Relaxed point defects in Y3BiO6 (R-3)

Each is one defect in a periodic cell, named by the atoms that it adds and removes. Nearby atoms may have rearranged, and its site needn't be the most stable one. Unless it was free, the lattice is the bulk crystal's, which may come from another functional.

One interstitial Mn atom (Bi6MnO36Y18, charge +3, atomic moments summing to 3.8 μB), loosely relaxed in r2SCAN:
61
Lattice="4.8427 -8.3878 0 -4.8427 -8.3878 0 0 0 -11.4816" pbc="T T T"
O -1.197 -12.809 -10.675
O 1.842 -11.396 -10.676
O -0.93 -9.328 -10.68
Y 0.842 -7.769 -10.157
Y 1.483 -3.816 -10.221
O 3.087 -8.127 -10.089
Y -2.421 -5.266 -10.065
O -3.805 -7.025 -9.911
Bi -0.084 -11.201 -9.516
O 0.508 -1.576 -9.475
O -1.079 -6.885 -9.287
O 1.673 -5.817 -9.318
Y 3.069 -10.179 -9.234
Y -0.921 -14.589 -9.094
O -0.627 -3.93 -9.136
Y -2.447 -8.618 -9.045
O 0.835 -13.066 -8.468
O 1.163 -9.353 -8.409
O -2.393 -11.034 -8.309
Mn 0.56 -2.577 -7.878
Bi -0.013 -5.679 -7.671
O -1.018 -1.818 -7.083
O -0.822 -14.92 -6.889
O -2.618 -8.543 -6.823
O 0.873 -3.84 -6.494
Y 0.933 -13.365 -6.289
Y 1.475 -9.198 -6.205
O -1.667 -5.326 -6.067
Y -2.185 -10.759 -6.012
O 0.723 -7.05 -5.929
Bi -4.725 -8.327 -5.726
O 1.733 -11.34 -5.551
O -1.048 -12.547 -5.404
O -0.513 -9.501 -5.254
Y -1.414 -7.41 -5.17
Y 2.526 -5.998 -5.188
Y -0.966 -3.344 -5.216
O 2.896 -8.216 -4.61
O -3.663 -6.695 -4.605
O 0.941 -1.887 -4.613
Bi 0.122 -11.223 -3.765
O -1.231 -7.261 -2.994
O 2.203 -5.854 -3.019
O -0.888 -3.686 -3.05
O -1.65 -10.983 -2.35
Y 2.493 -8.104 -2.363
Y -3.343 -6.513 -2.376
Y 0.925 -2.233 -2.446
O 0.673 -12.82 -2.206
O 1.082 -9.859 -2.242
Bi 0.004 -5.614 -1.963
O -3.134 -8.652 -1.62
O 3.806 -9.769 -1.508
O -0.595 -15.267 -1.381
Y -1.428 -13.099 -1.436
Y 2.397 -11.532 -1.406
Y -0.913 -9 -1.434
O 1.247 -3.895 -0.853
O 0.816 -7.493 -0.848
O -1.985 -5.366 -0.764
Bi -4.772 -8.453 -0.021

One interstitial Mn atom (Bi6MnO36Y18, charge +1, atomic moments summing to 3.8 μB), loosely relaxed in r2SCAN:
61
Lattice="4.8427 -8.3878 0 -4.8427 -8.3878 0 0 0 -11.4816" pbc="T T T"
Bi 0.037 -0.17 -11.477
O 1.989 -11.382 -10.785
O -0.87 -9.328 -10.751
O -1.206 -12.835 -10.695
O 3.078 -8.164 -10.177
O -3.752 -7.006 -10.225
Y -2.357 -5.222 -10.167
Y 0.88 -7.79 -10.147
Y 1.495 -3.78 -10.045
Bi -0.029 -11.194 -9.598
O -0.628 -3.896 -9.353
O -1.055 -6.882 -9.327
O 1.729 -5.831 -9.284
Y -0.862 -14.625 -9.233
Y 3.221 -10.268 -9.102
Y -2.396 -8.634 -9.125
O 0.383 -1.027 -8.957
O 0.896 -13.153 -8.543
O -2.133 -10.932 -8.548
O 1.176 -9.415 -8.479
Bi -0.025 -5.575 -7.686
Mn 0.098 -0.288 -7.13
O -0.779 -15.096 -7.04
O -2.774 -8.48 -6.908
O 3.551 -10.05 -6.848
Y 0.901 -13.496 -6.349
Y -2.387 -10.887 -6.315
Y 1.43 -9.297 -6.252
O 0.602 -7.162 -6.174
O -1.692 -5.365 -6.152
O 1.041 -4.272 -6.126
O -1.061 -12.601 -5.632
O 1.658 -11.465 -5.454
O -0.687 -9.626 -5.401
Y -1.47 -7.483 -5.266
Y 2.394 -5.957 -5.334
Y -0.945 -3.397 -5.287
Bi 4.823 -8.386 -4.561
O 2.558 -8.201 -4.598
O -3.56 -6.541 -4.552
O 0.973 -2.06 -4.598
Bi -0.04 -11.289 -3.895
O -1.213 -7.286 -3.06
O 2.255 -5.818 -3.086
O -0.885 -3.706 -3.101
O 1.018 -9.876 -2.38
Y 2.426 -8.079 -2.35
Y 0.928 -2.302 -2.382
Y -3.333 -6.5 -2.306
O 0.616 -12.831 -2.211
O -1.697 -11.009 -2.248
Bi 0.006 -5.604 -2.015
O 3.749 -9.765 -1.619
O -3.128 -8.66 -1.6
Y 2.351 -11.51 -1.493
Y -0.912 -9.016 -1.484
Y -1.456 -13.116 -1.398
O -0.617 -15.314 -1.268
O 0.8 -7.49 -0.862
O -1.949 -5.364 -0.871
O 1.191 -3.914 -0.754

One interstitial Mn atom (Bi6MnO36Y18, charge -1, atomic moments summing to 3.6 μB), loosely relaxed in r2SCAN:
61
Lattice="4.8427 -8.3878 0 -4.8427 -8.3878 0 0 0 -11.4816" pbc="T T T"
Bi -4.745 -8.536 -11.455
O 2.017 -11.426 -10.821
O -0.829 -9.244 -10.759
O -1.213 -12.887 -10.728
Y -2.375 -5.265 -10.174
Y 0.914 -7.771 -10.133
Y 1.472 -3.668 -10.092
O 3.088 -8.195 -10.006
O -3.718 -7.046 -9.978
Bi -0.034 -11.22 -9.659
O -0.64 -3.959 -9.472
O -1.011 -6.88 -9.267
O 1.719 -5.786 -9.305
Y 3.214 -10.309 -9.187
Y -0.884 -14.631 -9.11
Y -2.358 -8.663 -9.146
O 0.499 -1.348 -8.974
O 0.903 -13.056 -8.528
O -2.005 -11.002 -8.516
O 1.14 -9.473 -8.515
Bi -0.001 -5.497 -7.729
Mn 0.259 -0.788 -7.168
O 3.504 -10.164 -6.956
O -2.769 -8.516 -6.966
O -0.944 -14.72 -6.931
Y 0.862 -13.409 -6.316
Y -2.379 -10.861 -6.283
Y 1.436 -9.267 -6.313
O 0.611 -7.127 -6.275
O -1.689 -5.3 -6.177
O 1.054 -4.251 -6.071
O -0.66 -9.554 -5.518
O -1.041 -12.513 -5.374
O 1.669 -11.409 -5.408
Y -1.462 -7.448 -5.353
Y 2.37 -5.9 -5.33
Y -0.911 -3.373 -5.278
Bi 4.808 -8.375 -4.678
O -3.525 -6.546 -4.678
O 2.492 -8.201 -4.623
O 1.044 -2.036 -4.503
Bi -0.023 -11.136 -3.869
O -1.193 -7.313 -3.151
O 2.134 -5.784 -3.08
O -0.873 -3.669 -3.093
O 0.635 -12.757 -2.354
Y 2.498 -8.048 -2.371
Y -3.381 -6.492 -2.426
Y 0.934 -2.235 -2.315
O -1.677 -10.945 -2.172
O 1.069 -9.809 -2.236
Bi 0.018 -5.598 -2.027
O 3.772 -9.749 -1.572
O -3.102 -8.57 -1.601
O -0.609 -15.178 -1.503
Y 2.369 -11.498 -1.507
Y -0.893 -8.94 -1.467
Y -1.446 -13.1 -1.441
O -2.049 -5.408 -0.882
O 0.851 -7.417 -0.841
O 1.2 -3.989 -0.803

One interstitial Mn atom (Bi6MnO36Y18, charge -3, atomic moments summing to 3.8 μB), relaxed in r2SCAN:
61
Lattice="4.8427 -8.3878 0 -4.8427 -8.3878 0 0 0 -11.4816" pbc="T T T"
Bi -0.035 -16.006 -11.234
O -1.383 -12.765 -10.773
O 2.033 -11.455 -10.834
O -0.919 -9.242 -10.807
Y -2.511 -5.361 -10.156
Y 1.393 -3.698 -10.18
Y 0.828 -7.792 -10.114
Bi -0.006 -11.196 -9.766
O 0.672 -1.697 -9.728
O -0.744 -4.103 -9.537
O -1.098 -6.968 -9.346
O 1.619 -5.848 -9.309
Y 3.415 -10.321 -9.226
Y -2.449 -8.85 -9.17
Y -1.041 -14.358 -8.929
O -3.925 -7.212 -8.941
O 1.118 -9.525 -8.709
O 0.823 -12.934 -8.47
O -1.985 -11.086 -8.471
O 3.275 -8.183 -8.258
Bi -0.072 -5.515 -7.775
Mn 0.137 -16.513 -7.363
O 3.553 -10.584 -7.064
O -2.858 -8.664 -6.887
O -0.766 -14.662 -6.677
Y 1.675 -9.244 -6.535
O 0.678 -7.134 -6.363
Y -2.356 -10.864 -6.317
Y 0.941 -13.335 -6.219
O 1.103 -4.291 -6.203
O -1.683 -5.381 -6.136
O -0.542 -9.577 -5.749
Y -1.377 -7.525 -5.374
O -1.057 -12.457 -5.311
O 1.728 -11.39 -5.309
Y 2.354 -5.901 -5.284
Y -0.868 -3.443 -5.305
Bi 4.797 -8.418 -4.734
O -3.465 -6.635 -4.663
O 2.487 -8.197 -4.643
O 0.956 -2.09 -4.626
Bi 0.009 -11.037 -3.904
O -0.958 -7.311 -3.228
O 2.047 -5.723 -3.098
O -0.868 -3.859 -3.117
O 0.65 -12.724 -2.465
Y 2.485 -8.142 -2.354
Y -3.336 -6.51 -2.415
Y 0.915 -2.168 -2.352
O -1.659 -11 -2.177
O 1.045 -9.864 -2.16
O -3.01 -8.631 -2.024
Bi 0.038 -5.597 -1.99
O -0.633 -15.182 -1.877
O 3.749 -9.838 -1.81
Y -1.436 -13.092 -1.478
Y 2.403 -11.539 -1.526
Y -0.918 -8.965 -1.503
O -2.065 -5.431 -0.854
O 1.149 -3.878 -0.858
O 0.909 -7.509 -0.779

One interstitial Mn atom (Bi6MnO36Y18, charge -2, atomic moments summing to 4.5 μB), loosely relaxed in r2SCAN:
61
Lattice="4.8427 -8.3878 0 -4.8427 -8.3878 0 0 0 -11.4816" pbc="T T T"
Bi -4.704 -8.544 -11.467
O 1.94 -11.438 -10.867
O -1.198 -12.91 -10.724
O -0.864 -9.151 -10.732
Y -2.39 -5.236 -10.184
Y 0.889 -7.743 -10.117
Y 1.459 -3.7 -10.126
O 3.072 -8.175 -10.039
O -3.708 -7.021 -9.959
Bi -0.071 -11.205 -9.655
O -0.661 -3.932 -9.557
Y 3.172 -10.301 -9.262
O 1.708 -5.791 -9.338
Y -0.904 -14.622 -9.159
Y -2.391 -8.646 -9.108
O -1.021 -6.826 -9.145
O 0.433 -1.286 -8.954
O 1.13 -9.457 -8.572
O 0.856 -13.022 -8.538
O -2.075 -10.998 -8.539
Bi 0.012 -5.449 -7.688
O 3.41 -10.223 -7.051
Mn 0.134 -0.738 -7.134
O -0.959 -14.828 -6.992
O -2.876 -8.53 -6.97
Y 1.443 -9.24 -6.354
Y 0.811 -13.487 -6.289
O 0.58 -7.084 -6.318
O -1.735 -5.355 -6.306
Y -2.396 -10.847 -6.242
O -0.58 -9.586 -5.762
O 0.998 -4.171 -5.838
O -1.071 -12.556 -5.414
O 1.578 -11.436 -5.342
Y -1.568 -7.561 -5.328
Y 2.372 -5.96 -5.301
Y -1.08 -3.436 -5.284
O 2.406 -8.166 -4.62
O -3.434 -6.453 -4.643
Bi -0.107 -0.395 -4.593
O -2.851 -9.936 -4.256
Bi -0.142 -11.092 -3.894
O -1.137 -7.337 -3.148
O 2.152 -5.787 -3.062
O -0.786 -3.662 -3.115
Y -3.375 -6.496 -2.491
O 0.621 -12.735 -2.446
Y 2.515 -8.077 -2.38
O 1.088 -9.829 -2.301
Y 1.055 -2.219 -2.339
Bi 0.043 -5.6 -2.049
O -1.599 -10.978 -1.92
Y 2.372 -11.522 -1.551
O -3.084 -8.552 -1.574
O -0.577 -15.211 -1.531
O 3.784 -9.789 -1.462
Y -0.87 -8.935 -1.454
Y -1.42 -13.131 -1.425
O -2.063 -5.397 -0.9
O 0.884 -7.44 -0.842
O 1.211 -4.024 -0.816

One interstitial Mn atom (Bi6MnO36Y18, atomic moments summing to 4.6 μB), loosely relaxed in r2SCAN:
61
Lattice="4.8427 -8.3878 0 -4.8427 -8.3878 0 0 0 -11.4816" pbc="T T T"
Bi 4.833 -8.401 -11.461
O -1.228 -12.827 -10.742
O 2.011 -11.433 -10.743
O -0.807 -9.333 -10.741
Y 0.916 -7.815 -10.105
Y -2.384 -5.297 -10.107
Y 1.444 -3.703 -10.105
O 3.132 -8.155 -9.901
O -3.788 -7.053 -9.906
O 0.63 -1.609 -9.904
Bi -0.009 -11.198 -9.587
O -1.045 -6.966 -9.319
O 1.69 -5.82 -9.296
O -0.671 -4.029 -9.299
Y -0.93 -14.509 -9.173
Y 3.32 -10.34 -9.171
Y -2.412 -8.745 -9.177
O 0.871 -13.098 -8.489
O -2.091 -11.006 -8.49
O 1.196 -9.491 -8.489
Bi -0.013 -5.607 -7.715
Mn -0.002 -0.013 -7.087
O -0.877 -14.943 -6.997
O 3.668 -10.075 -6.998
O -2.811 -8.571 -7
Y 0.902 -13.427 -6.294
Y -2.396 -10.865 -6.297
Y 1.475 -9.294 -6.294
O -1.692 -5.355 -6.151
O 1.048 -4.272 -6.153
O 0.622 -7.186 -6.147
O -1.058 -12.566 -5.489
O 1.705 -11.417 -5.476
O -0.671 -9.603 -5.477
Y -1.481 -7.491 -5.306
Y 2.365 -5.939 -5.312
Y -0.905 -3.384 -5.309
O 2.549 -8.224 -4.558
O -3.544 -6.507 -4.558
O 0.977 -2.086 -4.558
Bi -0.005 -0.01 -4.486
Bi -0.01 -11.196 -3.876
O -1.23 -7.337 -3.093
O 2.103 -5.795 -3.097
O -0.9 -3.687 -3.095
O 0.62 -12.779 -2.279
O -1.697 -10.948 -2.285
O 1.047 -9.859 -2.28
Y 2.446 -8.074 -2.341
Y -3.374 -6.493 -2.339
Y 0.903 -2.243 -2.339
Bi -0.009 -5.603 -2.015
Y -1.484 -13.071 -1.45
Y 2.351 -11.538 -1.45
O 3.743 -9.802 -1.459
O -0.676 -15.143 -1.444
Y -0.893 -8.981 -1.449
O -3.092 -8.644 -1.44
O 0.844 -7.463 -0.82
O -2.04 -5.408 -0.822
O 1.173 -3.942 -0.822

One interstitial Mn atom (Bi6MnO36Y18, charge +2, atomic moments summing to 4.7 μB), loosely relaxed in r2SCAN:
61
Lattice="4.8427 -8.3878 0 -4.8427 -8.3878 0 0 0 -11.4816" pbc="T T T"
O -1.206 -12.812 -10.692
O 1.938 -11.39 -10.685
O -0.923 -9.319 -10.698
Y 0.842 -7.763 -10.152
Y 1.491 -3.76 -10.208
O 3.09 -8.107 -10.058
Y -2.422 -5.259 -10.049
O -3.82 -7.018 -9.876
O 0.57 -1.629 -9.67
Bi -0.09 -11.182 -9.516
O -1.092 -6.908 -9.31
O 1.662 -5.802 -9.31
Y 3.113 -10.166 -9.234
Y -0.932 -14.557 -9.083
Y -2.469 -8.661 -9.051
O -0.65 -3.934 -9.079
O 0.827 -13.059 -8.449
O 1.163 -9.361 -8.426
O -2.225 -11.001 -8.331
Mn 0.488 -2.669 -7.83
Bi -0.01 -5.717 -7.655
O 3.737 -10.125 -7.01
O -0.857 -14.897 -6.879
O -2.65 -8.547 -6.828
Y 0.935 -13.38 -6.271
O 0.998 -4.055 -6.334
Y 1.51 -9.23 -6.217
Y -2.187 -10.785 -6.062
O -1.664 -5.347 -6.058
O 0.7 -7.115 -5.963
Bi -4.769 -8.329 -5.721
O 1.746 -11.374 -5.501
O -1.011 -12.543 -5.377
O -0.521 -9.529 -5.278
Y -1.427 -7.445 -5.18
Y 2.446 -5.916 -5.228
Y -0.936 -3.376 -5.205
O 2.865 -8.183 -4.614
O -3.649 -6.69 -4.601
O 0.92 -1.896 -4.63
Bi 0.123 -11.207 -3.772
O -1.219 -7.261 -3.004
O 2.145 -5.81 -3.044
O -0.881 -3.69 -3.047
Y 2.497 -8.077 -2.391
Y -3.352 -6.498 -2.385
Y 0.924 -2.221 -2.447
O -1.659 -10.964 -2.34
O 0.676 -12.799 -2.201
O 1.088 -9.84 -2.229
Bi 0.003 -5.608 -1.944
O -3.131 -8.643 -1.623
O -0.615 -15.227 -1.46
O 3.812 -9.752 -1.533
Y -1.435 -13.085 -1.448
Y 2.403 -11.518 -1.397
Y -0.908 -8.988 -1.435
O 0.832 -7.482 -0.842
O -2.009 -5.376 -0.756
O 1.237 -3.881 -0.847
Bi -4.787 -8.419 -0.019
